Relaxed point defects in SnZr3O8 (P2)

Each is one defect in a periodic cell, named by the atoms that it adds and removes. Nearby atoms may have rearranged, and its site needn't be the most stable one. Unless it was free, the lattice is the bulk crystal's, which may come from another functional.

Sn in place of one O atom (O63Sn9Zr24, charge +6), loosely relaxed in r2SCAN:
96
Lattice="0 11.408 0 -9.9136 5.704 0.0562 -0.0977 5.704 10.4427" pbc="T T T"
Zr -2.408 3.977 0.043
Zr -7.387 9.605 0.124
Sn -4.907 12.406 0.052
Zr -7.417 15.396 0.06
O -3.704 8.055 0.927
O -3.681 13.791 0.919
O -3.734 5.209 1.031
O -8.717 10.937 1.005
O -8.604 13.768 1.044
O -8.834 16.549 1
O -3.669 11.032 1.137
O -8.595 7.875 1.155
O -6.039 6.185 1.589
O -1.125 6.454 1.609
O -1.463 9.143 1.713
O -6.02 12.008 1.703
O -6.334 9.04 1.848
O -1.047 12.163 1.775
O -6.344 14.867 1.751
O -1.253 3.554 1.856
Zr -4.923 4.599 2.644
Zr -2.595 7.485 2.644
Zr -2.844 13.04 2.557
Zr -9.9 15.825 2.605
Sn -9.881 7.953 2.739
Zr -4.952 10.313 2.657
Zr -9.901 10.873 2.718
Zr -7.33 13.233 2.691
Zr -7.032 7.301 2.837
O -3.54 14.762 3.531
O -3.931 6.289 3.625
O -3.649 9.083 3.581
O -8.624 9.258 3.63
O -8.488 14.888 3.639
O -3.869 11.894 3.73
O -8.861 17.849 3.663
O -8.758 12.16 3.781
O -1.188 10.648 4.203
O -6.176 11.028 4.194
O -6.271 16.787 4.166
O -1.183 5.193 4.338
O -1.416 7.926 4.347
O -1.292 13.525 4.256
O -6.19 13.829 4.367
O -6.28 8.113 4.513
Sn -4.983 6.714 5.336
Zr -2.589 9.514 5.309
Zr -7.371 9.902 5.283
Sn -0.275 12.057 5.254
Sn -5.011 12.449 5.339
Zr -7.411 15.348 5.317
Zr -2.514 15.326 5.264
Sn -0.091 6.782 5.384
O -8.934 10.756 6.239
O -3.982 10.776 6.191
O -3.632 13.66 6.159
O -3.929 16.488 6.169
O -3.732 7.977 6.289
O -8.652 13.755 6.284
O -8.821 16.625 6.258
O -6.295 11.821 6.804
O -1.343 14.724 6.841
O -1.268 11.852 6.936
O -6.18 17.619 6.908
O -1.203 6.24 6.997
O -6.582 9.053 6.972
O -1.413 9.073 6.96
O -6.364 14.765 6.988
Zr -0.104 4.527 7.898
Zr -5.039 10.205 7.869
Zr -7.458 13.133 7.925
Zr -2.546 13.152 7.876
Zr -5.03 15.982 7.893
Zr -2.518 7.456 7.956
Zr -9.953 15.921 7.983
Zr -7.317 18.799 8.118
O -3.937 11.956 8.74
O -3.58 9.163 8.827
O -8.814 11.906 8.836
O -3.634 14.815 8.752
O -8.878 17.716 8.776
O -3.909 17.653 8.85
O -8.569 20.454 8.796
O -8.59 14.776 8.936
O -6.153 10.858 9.494
O -1.155 10.894 9.544
O -1.363 13.779 9.506
O -1.344 8.024 9.63
O -6.335 13.707 9.609
O -6.206 16.607 9.559
O -1.235 16.579 9.555
O -6.254 19.45 9.636
Sn -9.962 12.361 10.419
Sn -4.994 12.405 10.416
Sn -9.944 18.228 10.44
Zr -2.607 15.314 10.454

Sn in place of one O atom (O63Sn9Zr24, charge -2), loosely relaxed in r2SCAN:
96
Lattice="0 11.408 0 -9.9136 5.704 0.0562 -0.0977 5.704 10.4427" pbc="T T T"
Sn -0.444 1.137 0.025
Sn -4.921 12.454 0.028
Zr -2.418 9.57 0.103
Zr -7.178 9.888 0.145
Sn -9.909 12.367 0.084
Zr -7.363 15.185 0.068
Sn -7.759 6.982 0.31
O -3.932 10.776 0.9
O -8.837 10.718 1.008
O -8.507 13.531 0.957
O -3.658 13.702 0.955
O -3.827 5.125 1.081
O -3.425 8.036 1.101
O -8.699 16.411 1.07
O -1.377 3.362 1.593
O -6.198 11.807 1.551
O -1.105 6.225 1.671
O -1.22 9.044 1.72
O -1.385 11.832 1.737
O -6.298 6.049 1.835
O -6.244 9.093 1.811
O -6.262 14.671 1.757
Zr -0.047 4.519 2.634
Zr -5.006 4.595 2.649
Zr -2.396 7.394 2.722
Zr -4.911 10.293 2.705
Zr -7.413 13.058 2.693
Zr -2.526 13.266 2.691
Zr -9.924 16.031 2.676
Zr -7.253 7.334 3.071
O -8.478 9.069 3.537
O -3.461 9.194 3.546
O -3.945 12.087 3.53
O -8.548 14.778 3.503
O -3.9 6.32 3.613
O -8.858 11.966 3.595
O -3.566 14.898 3.616
O -8.833 17.654 3.701
O -1.26 5.22 4.155
O -6.206 10.988 4.246
O -1.15 10.88 4.334
O -6.279 13.767 4.313
O -1.271 13.772 4.288
O -6.228 16.739 4.304
O -1.3 8.026 4.376
O -6.056 8.181 4.46
Zr -7.561 15.384 5.188
Sn -4.959 6.679 5.322
Zr -7.462 9.667 5.276
Zr -2.483 9.661 5.293
Sn -9.954 12.405 5.299
Sn -0.073 12.438 5.278
Sn -5.019 12.484 5.267
Zr -2.478 15.429 5.332
O -8.993 10.707 6.009
O -3.693 8.012 6.134
O -3.97 10.834 6.051
O -8.673 13.742 6.142
O -8.568 19.337 6.138
O -3.652 13.689 6.161
O -3.957 16.491 6.225
O -8.862 16.555 6.267
O -1.401 6.123 6.693
O -6.422 14.905 6.75
O -1.222 11.939 6.884
O -6.147 12.083 6.947
O -1.375 14.773 6.899
O -6.125 17.716 6.927
O -1.445 9.086 6.97
O -6.466 9.161 6.971
Zr -2.639 7.375 7.762
Zr -9.935 10.354 7.91
Zr -5.072 10.352 7.858
Zr -2.507 13.192 7.863
Zr -7.492 13.361 7.903
Zr -9.978 15.98 7.94
Zr -7.482 18.833 7.908
Zr -5.139 15.921 7.984
O -9.05 12.067 8.218
O -3.782 9.071 8.72
O -3.708 11.807 8.739
O -3.537 14.836 8.792
O -3.938 17.643 8.804
O -8.945 17.735 8.811
O -8.601 20.535 8.81
O -8.633 14.923 8.976
O -6.112 14.467 9.156
O -1.69 8.053 9.424
O -6.324 16.901 9.399
O -6.154 10.64 9.493
O -1.201 10.814 9.54
O -1.266 16.569 9.472
O -1.369 13.668 9.578
O -6.321 19.405 9.554
Zr -2.713 9.692 10.354
Sn -4.926 12.604 10.416

Sn in place of one O atom (O63Sn9Zr24, charge -4), loosely relaxed in r2SCAN:
96
Lattice="0 11.408 0 -9.9136 5.704 0.0562 -0.0977 5.704 10.4427" pbc="T T T"
Zr -2.463 3.832 0.048
Zr -2.492 9.659 0.046
Sn -0.03 6.76 0.052
Sn -4.95 12.35 0.055
O -8.724 8.111 0.756
O -3.828 5.074 0.873
O -3.628 7.919 0.902
O -3.628 13.612 0.924
O -8.647 13.736 1.018
O -8.722 16.585 1
O -3.796 10.839 1.082
O -8.791 10.936 1.086
O -6.355 9.472 1.329
O -5.961 6.338 1.66
O -1.166 6.33 1.691
O -1.371 9.123 1.702
O -1.057 12 1.656
O -6.068 12.066 1.745
O -1.448 3.382 1.781
O -6.401 14.855 1.774
Zr -7.265 7.834 2.107
Zr -0.106 4.651 2.609
Zr -2.561 7.457 2.648
Zr -2.558 13.04 2.614
Zr -4.998 4.633 2.677
Zr -7.494 13.155 2.691
Zr -9.881 15.979 2.662
Zr -5.123 10.308 2.773
O -8.656 9.154 3.43
O -3.692 14.696 3.414
O -3.507 5.931 3.535
O -3.537 9.136 3.53
O -6.112 8.739 3.645
O -8.905 12.015 3.594
O -3.944 11.954 3.637
O -8.645 14.732 3.632
O -1.212 10.83 4.189
Sn -7.928 17.76 4.282
O -1.084 5.058 4.393
O -1.426 7.902 4.398
O -6.251 11.009 4.424
O -6.405 13.641 4.379
O -1.676 13.733 4.374
O -5.725 16.126 4.541
Zr -7.508 9.477 5.121
Zr -2.76 15.501 5.066
Zr -2.487 9.637 5.217
Sn -5.1 6.938 5.273
Sn -9.93 12.403 5.313
Sn -5.057 12.476 5.295
Sn -0.281 12.696 5.35
Zr -7.486 15.27 5.361
O -8.742 10.879 6.144
O -3.824 10.96 6.136
O -8.64 13.657 6.217
O -3.878 13.898 6.175
O -3.774 8.34 6.442
O -3.641 16.831 6.393
O -9 19.79 6.6
O -8.669 16.523 6.682
O -6.449 9.05 6.872
O -1.398 9.091 6.887
O -1.61 14.923 6.853
O -1.049 6.293 6.97
O -6.061 11.958 7.004
O -1.255 12.002 6.98
O -6.401 14.808 7.105
O -6.047 17.713 7.181
Zr -9.886 10.129 7.725
Zr -4.918 10.142 7.703
Zr -2.565 7.369 7.8
Zr -2.63 13.299 7.811
Zr -4.959 16.055 7.774
Zr -0.138 10.277 7.866
Zr -7.481 13.08 7.903
Zr -7.588 18.793 7.87
O -3.863 11.944 8.7
O -8.699 14.699 8.741
O -3.638 9.082 8.845
O -8.797 11.818 8.82
O -3.69 14.816 8.844
O -3.795 17.623 8.947
O -8.633 20.43 8.94
O -8.736 17.521 9.088
O -1.412 7.901 9.498
O -6.066 10.709 9.462
O -1.419 13.653 9.49
O -1.14 16.415 9.493
O -6.064 16.517 9.512
O -1.163 10.8 9.643
O -6.432 13.556 9.622
O -6.389 19.305 9.578
Zr -7.694 15.595 10.223
Sn -9.999 12.326 10.411
Sn -4.977 12.324 10.352
Zr -7.48 21.017 10.468

Sn in place of one O atom (O63Sn9Zr24, charge +3, atomic moments summing to 0.8 μB), loosely relaxed in r2SCAN:
96
Lattice="0 11.408 0 -9.9136 5.704 0.0562 -0.0977 5.704 10.4427" pbc="T T T"
Sn -0.02 6.639 0.04
Zr -7.314 9.839 0.043
Sn -4.805 6.746 0.06
Zr -2.43 9.622 0.079
Zr -7.403 14.867 0.063
Sn -0.536 1.306 0.182
Sn -7.779 6.578 0.199
O -3.598 13.637 0.875
O -3.898 5.116 1
O -3.582 7.997 0.979
O -8.895 10.659 1.001
O -3.901 10.786 0.966
O -8.646 16.271 1.003
O -8.541 13.458 1.061
O -1.303 3.247 1.542
O -6.193 11.836 1.525
O -1.196 6.155 1.651
O -6.096 6.337 1.665
O -1.305 9.03 1.704
O -6.434 9.07 1.748
O -1.36 11.791 1.792
O -6.265 14.674 1.783
Zr -0.091 4.531 2.658
Zr -5.015 4.59 2.665
Zr -2.441 7.44 2.679
Zr -5.022 10.273 2.656
Zr -2.599 13.176 2.661
Zr -9.896 15.945 2.67
Zr -7.344 13.007 2.817
Zr -7.242 7.445 3.016
O -3.928 6.339 3.53
O -8.494 9.107 3.531
O -3.544 9.186 3.486
O -3.581 14.878 3.535
O -8.846 17.714 3.524
O -8.876 11.947 3.636
O -3.901 11.975 3.622
O -8.485 14.793 3.573
O -6.277 11.101 4.176
O -6.279 16.847 4.182
O -1.236 5.195 4.27
O -1.357 8.032 4.334
O -1.07 10.828 4.327
O -1.316 13.745 4.255
O -6.096 8.259 4.422
O -6.212 13.841 4.395
Sn -0.097 6.741 5.229
Sn -4.925 6.773 5.248
Zr -2.551 9.722 5.215
Sn -0.048 12.432 5.176
Zr -7.482 15.442 5.218
Zr -7.521 9.784 5.287
Sn -4.983 12.479 5.296
Zr -2.458 15.29 5.28
O -8.586 19.402 6.025
O -3.677 8.073 6.092
O -8.71 13.807 6.136
O -3.834 16.597 6.105
O -8.919 10.889 6.217
O -3.997 10.854 6.194
O -3.663 13.727 6.21
O -8.763 16.664 6.285
O -1.169 6.346 6.929
O -1.473 9.221 6.888
O -6.196 12.037 6.894
O -1.143 12.04 6.867
O -6.392 14.919 6.922
O -6.072 17.725 6.857
O -6.511 9.205 6.977
O -1.406 14.867 6.984
Zr -2.605 7.53 7.738
Zr -7.541 13.326 7.707
Zr -7.565 18.794 7.735
Zr -4.895 16.012 7.784
Zr -5.156 10.371 7.9
Zr -2.467 13.17 7.91
Zr -9.982 16.014 7.895
Zr -9.967 10.382 8.001
O -8.676 11.97 8.739
O -3.778 9.196 8.756
O -3.936 11.992 8.809
O -3.609 14.827 8.811
O -3.856 17.689 8.753
O -8.629 20.45 8.765
O -8.569 14.862 8.883
O -8.814 17.644 8.913
O -1.523 8.214 9.34
O -1.283 10.932 9.429
O -6.076 16.53 9.417
O -6.31 19.279 9.448
O -6.411 13.608 9.647
O -1.357 13.709 9.589
O -1.234 16.657 9.558
O -6.334 10.879 9.719
Zr -2.643 9.692 10.388
Sn -4.994 18.065 10.418

Sn in place of one O atom (O63Sn9Zr24, charge +5, atomic moments summing to 0.7 μB), loosely relaxed in r2SCAN:
96
Lattice="0 11.408 0 -9.9136 5.704 0.0562 -0.0977 5.704 10.4427" pbc="T T T"
Zr -2.415 3.946 0.035
Zr -2.499 9.6 0.025
Sn -4.918 12.398 0.049
Zr -7.388 9.592 0.118
Zr -7.444 15.391 0.062
O -3.673 13.766 0.919
O -3.748 5.183 1.007
O -3.684 8.044 0.958
O -8.721 10.921 0.999
O -8.548 13.708 0.98
O -8.877 16.513 1.01
O -8.61 7.869 1.139
O -3.692 11.003 1.125
O -6.054 6.175 1.569
O -1.112 6.497 1.623
O -1.446 9.202 1.743
O -6.013 12.001 1.718
O -6.344 14.865 1.743
O -1.249 3.571 1.831
O -6.333 9.04 1.839
O -1.08 12.174 1.762
Zr -4.939 4.615 2.634
Zr -2.853 13.047 2.595
Zr -2.554 7.54 2.691
Sn -9.901 7.944 2.736
Zr -4.951 10.298 2.671
Zr -9.914 10.867 2.698
Zr -7.343 13.236 2.673
Zr -9.925 15.914 2.727
Zr -7.037 7.295 2.817
O -3.582 14.781 3.529
O -3.939 6.336 3.594
O -3.589 9.15 3.617
O -8.638 9.264 3.6
O -8.477 14.892 3.62
O -8.827 17.836 3.566
O -3.885 11.889 3.745
O -8.766 12.158 3.762
O -6.184 10.99 4.217
O -1.355 13.579 4.2
O -6.257 16.775 4.171
O -1.219 5.245 4.319
O -1.088 10.826 4.338
O -1.349 8.025 4.354
O -6.206 13.798 4.367
O -6.279 8.106 4.494
Zr -2.51 15.314 5.238
Sn -4.969 6.732 5.327
Zr -2.506 9.654 5.336
Zr -7.401 9.852 5.272
Zr -7.413 15.333 5.326
Sn -0.089 6.786 5.374
Sn -0.096 12.299 5.441
Sn -5.035 12.439 5.351
O -8.951 10.738 6.219
O -3.993 10.791 6.21
O -3.654 13.668 6.155
O -3.915 16.498 6.158
O -3.713 8.003 6.262
O -8.622 13.702 6.281
O -8.821 16.486 6.299
O -6.296 11.815 6.83
O -1.363 14.707 6.833
O -1.336 11.769 6.95
O -6.174 17.621 6.896
O -1.199 6.231 6.985
O -6.578 9.046 6.963
O -1.404 9.035 6.961
O -6.35 14.749 6.996
Zr -0.109 4.516 7.879
Zr -2.536 7.448 7.922
Zr -5.054 10.191 7.875
Zr -7.457 13.12 7.941
Zr -2.557 13.132 7.857
Zr -5.018 15.981 7.883
Zr -9.965 15.894 7.982
Zr -7.34 18.795 8.086
O -3.942 11.952 8.743
O -3.583 9.151 8.812
O -8.812 11.879 8.844
O -3.646 14.809 8.769
O -8.896 17.702 8.752
O -3.919 17.654 8.842
O -8.58 20.453 8.785
O -8.587 14.752 8.937
O -6.156 10.843 9.499
O -1.373 13.76 9.501
O -1.246 16.563 9.533
O -1.347 8.003 9.606
O -1.148 10.869 9.578
O -6.331 13.69 9.625
O -6.208 16.593 9.553
O -6.259 19.438 9.608
Sn -9.976 12.338 10.419
Sn -4.977 12.399 10.423
Sn -9.95 18.208 10.424

Sn in place of one O atom (O63Sn9Zr24, charge -1, atomic moments summing to 0.7 μB), loosely relaxed in r2SCAN:
96
Lattice="0 11.408 0 -9.9136 5.704 0.0562 -0.0977 5.704 10.4427" pbc="T T T"
Sn -0.025 6.615 0.044
Zr -7.251 9.815 0.045
Sn -4.94 12.424 0.028
Sn -0.379 1.298 0.114
Zr -2.36 9.669 0.126
Zr -7.436 14.971 0.078
Sn -7.539 6.733 0.179
O -3.953 10.767 0.925
O -3.668 13.678 0.945
O -3.86 5.127 1.028
O -8.877 10.646 1.002
O -8.532 13.443 1.006
O -8.646 16.409 0.971
O -3.393 8.09 1.099
O -1.381 3.318 1.596
O -6.202 11.794 1.559
O -1.145 6.183 1.692
O -6.323 9.036 1.728
O -1.184 9.037 1.727
O -1.405 11.785 1.731
O -6.269 14.629 1.764
O -6.26 6.071 1.853
Zr -5.008 4.586 2.608
Zr -9.89 16.04 2.648
Zr -0.083 4.508 2.661
Zr -2.391 7.423 2.734
Zr -4.98 10.241 2.682
Zr -2.565 13.203 2.673
Zr -7.38 12.995 2.767
Zr -7.25 7.352 3.029
O -8.496 9.077 3.536
O -3.489 9.195 3.526
O -8.527 14.775 3.483
O -3.887 6.305 3.574
O -8.889 11.95 3.617
O -3.938 12.012 3.567
O -3.593 14.856 3.589
O -8.83 17.658 3.657
O -6.268 11.022 4.194
O -1.247 5.189 4.254
O -1.111 10.838 4.327
O -1.292 13.741 4.264
O -6.278 13.756 4.347
O -6.223 16.757 4.286
O -1.325 8.024 4.393
O -6.05 8.211 4.411
Sn -0.074 12.427 5.244
Zr -7.557 15.415 5.162
Sn -4.934 6.688 5.287
Sn -0.06 6.716 5.256
Zr -7.487 9.688 5.286
Zr -2.537 9.694 5.278
Sn -5.012 12.459 5.283
Zr -2.51 15.336 5.31
O -3.668 8.005 6.097
O -8.941 10.788 6.108
O -4.055 10.79 6.103
O -8.557 19.335 6.08
O -3.645 13.672 6.177
O -8.696 13.777 6.159
O -3.879 16.53 6.221
O -8.833 16.597 6.276
O -6.382 14.953 6.698
O -1.237 6.281 6.872
O -1.219 11.977 6.866
O -6.176 12.081 6.934
O -1.368 14.831 6.923
O -6.082 17.728 6.907
O -6.489 9.173 6.974
O -1.499 9.158 6.956
Zr -2.655 7.427 7.772
Zr -7.461 13.435 7.829
Zr -7.511 18.791 7.846
Zr -0.102 10.3 7.852
Zr -5.179 10.393 7.94
Zr -2.467 13.229 7.904
Zr -9.921 10.396 7.977
Zr -5.089 15.949 7.961
O -8.796 11.995 8.518
O -3.826 9.137 8.739
O -3.79 11.898 8.708
O -3.502 14.879 8.825
O -3.926 17.649 8.821
O -8.937 17.699 8.836
O -8.651 20.433 8.784
O -8.653 14.908 8.918
O -6.07 14.455 9.079
O -1.671 8.106 9.4
O -6.332 16.87 9.395
O -1.257 10.85 9.505
O -1.206 16.635 9.517
O -6.294 19.393 9.491
O -6.423 10.722 9.552
O -1.359 13.684 9.62
Zr -2.709 9.675 10.369
Sn -4.816 12.721 10.424

Sn in place of one O atom (O63Sn9Zr24, charge -3, atomic moments summing to 0.8 μB), loosely relaxed in r2SCAN:
96
Lattice="0 11.408 0 -9.9136 5.704 0.0562 -0.0977 5.704 10.4427" pbc="T T T"
Zr -2.451 3.869 0.049
Sn -0.027 6.756 0.03
Zr -2.501 9.647 0.04
Zr -7.386 15.351 0.046
Sn -4.943 12.356 0.051
O -8.721 8.133 0.761
O -3.836 5.092 0.888
O -3.641 7.922 0.917
O -3.64 13.636 0.922
O -8.655 13.738 1.005
O -8.717 16.617 1.044
O -8.768 10.944 1.077
O -3.781 10.851 1.08
O -6.346 9.42 1.316
O -5.991 6.33 1.666
O -1.161 6.305 1.676
O -1.382 9.108 1.704
O -6.064 12.037 1.737
O -1.042 12.013 1.695
O -1.464 3.397 1.793
O -6.402 14.837 1.768
Zr -7.271 7.835 2.129
Zr -0.078 4.626 2.596
Zr -2.56 7.425 2.647
Zr -2.585 13.044 2.595
Zr -5.001 4.616 2.659
Zr -7.498 13.133 2.651
Zr -9.919 15.965 2.66
Zr -5.109 10.284 2.767
O -8.682 9.06 3.47
O -3.537 9.112 3.54
O -3.751 14.677 3.45
O -3.51 5.902 3.561
O -6.13 8.721 3.635
O -3.929 11.925 3.633
O -8.879 11.98 3.597
O -8.64 14.74 3.607
O -1.182 10.817 4.21
O -1.065 5.041 4.375
O -1.416 7.891 4.387
O -6.22 10.983 4.426
O -6.4 13.611 4.356
O -1.709 13.737 4.355
Sn -7.915 17.819 4.394
O -5.857 16.181 4.475
Zr -2.755 15.504 5.057
Zr -7.503 9.499 5.153
Zr -2.474 9.631 5.218
Sn -5.045 6.958 5.306
Sn -9.938 12.378 5.304
Sn -5.037 12.463 5.284
Zr -7.49 15.185 5.327
Sn -0.32 12.771 5.376
O -8.736 10.892 6.169
O -3.795 10.965 6.152
O -8.632 13.625 6.199
O -3.877 13.887 6.171
O -3.692 16.8 6.365
O -3.747 8.33 6.454
O -8.67 16.499 6.519
O -8.997 19.825 6.637
O -1.61 14.915 6.84
O -6.427 9.072 6.879
O -1.377 9.103 6.895
O -1.069 6.285 6.963
O -6.049 11.958 6.994
O -1.241 12.018 7
O -6.403 14.788 7.064
O -6.076 17.713 7.178
Zr -9.9 10.136 7.743
Zr -4.897 10.167 7.72
Zr -2.537 7.39 7.839
Zr -0.104 10.311 7.819
Zr -2.65 13.298 7.811
Zr -4.986 16.051 7.772
Zr -7.48 13.053 7.901
Zr -7.552 18.861 7.904
O -3.862 11.944 8.724
O -8.678 14.723 8.696
O -8.809 11.832 8.841
O -3.699 14.819 8.838
O -3.622 9.099 8.855
O -3.806 17.635 8.926
O -8.731 17.533 9.037
O -8.633 20.465 8.97
O -1.411 7.908 9.533
O -6.074 10.734 9.464
O -1.425 13.657 9.489
O -1.148 16.427 9.517
O -6.063 16.52 9.519
O -1.135 10.791 9.614
O -6.434 13.568 9.602
O -6.378 19.334 9.595
Zr -7.688 15.58 10.21
Sn -10.001 12.333 10.436
Sn -4.992 12.339 10.364

Sn in place of one Zr atom (O64Sn9Zr23, charge -2), relaxed in r2SCAN:
96
Lattice="0 11.408 0 -9.9136 5.704 0.0562 -0.0977 5.704 10.4427" pbc="T T T"
Sn -0.003 1.06 0.005
Sn -0.006 6.923 0.002
Sn -4.957 12.419 0.053
Zr -7.38 15.325 0.098
O -3.884 5.157 0.932
O -3.612 7.964 0.876
O -3.612 13.667 0.895
O -8.778 16.604 0.92
O -8.611 8.005 0.988
O -3.854 10.859 0.986
O -8.703 10.833 1.098
O -8.56 13.993 1.253
O -1.394 9.105 1.637
O -1.376 3.383 1.679
O -6.13 6.307 1.714
O -6.351 9.126 1.732
O -6.083 12.013 1.729
O -1.103 11.964 1.669
O -1.253 6.141 1.848
O -6.244 14.832 1.758
Zr -0.024 4.616 2.576
Zr -2.487 7.471 2.621
Sn -7.454 7.553 2.65
Zr -2.482 13.125 2.589
Zr -9.829 15.929 2.563
Zr -4.971 4.656 2.653
Zr -4.998 10.316 2.662
Zr -7.442 13.175 2.725
O -3.585 9.16 3.532
O -3.578 14.839 3.461
O -8.756 17.671 3.533
O -3.847 6.3 3.605
O -8.55 9.096 3.593
O -3.873 11.997 3.58
O -8.789 11.958 3.691
O -8.542 14.829 3.677
O -1.107 10.794 4.192
O -1.35 7.94 4.334
O -6.301 7.992 4.323
O -6.128 10.843 4.335
O -1.366 13.642 4.276
O -1.101 5.081 4.359
O -6.289 13.698 4.391
O -6.084 16.533 4.361
Sn -5.007 6.737 5.248
Zr -2.465 9.622 5.217
Sn -5 12.399 5.249
Zr -2.554 15.344 5.168
Sn -9.933 18.084 5.198
Sn -0.054 6.651 5.281
Zr -7.541 9.641 5.302
Zr -7.467 15.323 5.314
O -3.69 8 6.144
O -3.722 13.711 6.109
O -8.903 16.495 6.126
O -3.863 10.855 6.169
O -8.64 13.632 6.209
O -3.894 16.57 6.178
O -8.637 19.349 6.16
O -8.89 10.775 6.318
O -1.189 12.002 6.813
O -1.469 14.847 6.78
O -1.208 6.263 6.936
O -1.448 9.114 6.905
O -6.395 9.154 6.948
O -6.146 11.997 6.908
O -6.151 17.719 6.902
O -6.45 14.842 7.038
Zr -5.009 10.337 7.845
Zr -2.558 13.203 7.766
Zr -5.06 16.059 7.848
Zr -2.547 7.477 7.851
Zr -0.079 10.345 7.853
Zr -7.542 13.111 7.908
Zr -7.515 18.883 7.881
Zr -0.206 4.494 7.965
O -3.765 14.849 8.749
O -8.739 17.545 8.675
O -3.669 9.148 8.761
O -8.928 11.96 8.83
O -3.934 12.05 8.771
O -8.662 14.779 8.823
O -3.946 17.728 8.8
O -8.592 20.522 8.846
O -1.392 14.113 9.175
O -1.332 10.834 9.378
O -1.404 8.026 9.53
O -6.166 10.873 9.51
O -1.309 16.685 9.535
O -6.414 13.67 9.598
O -6.151 16.552 9.573
O -6.389 19.375 9.617
Zr -2.625 15.336 10.409
Zr -2.564 9.644 10.453
Sn -5.075 12.429 10.461
Zr -7.569 15.351 10.463
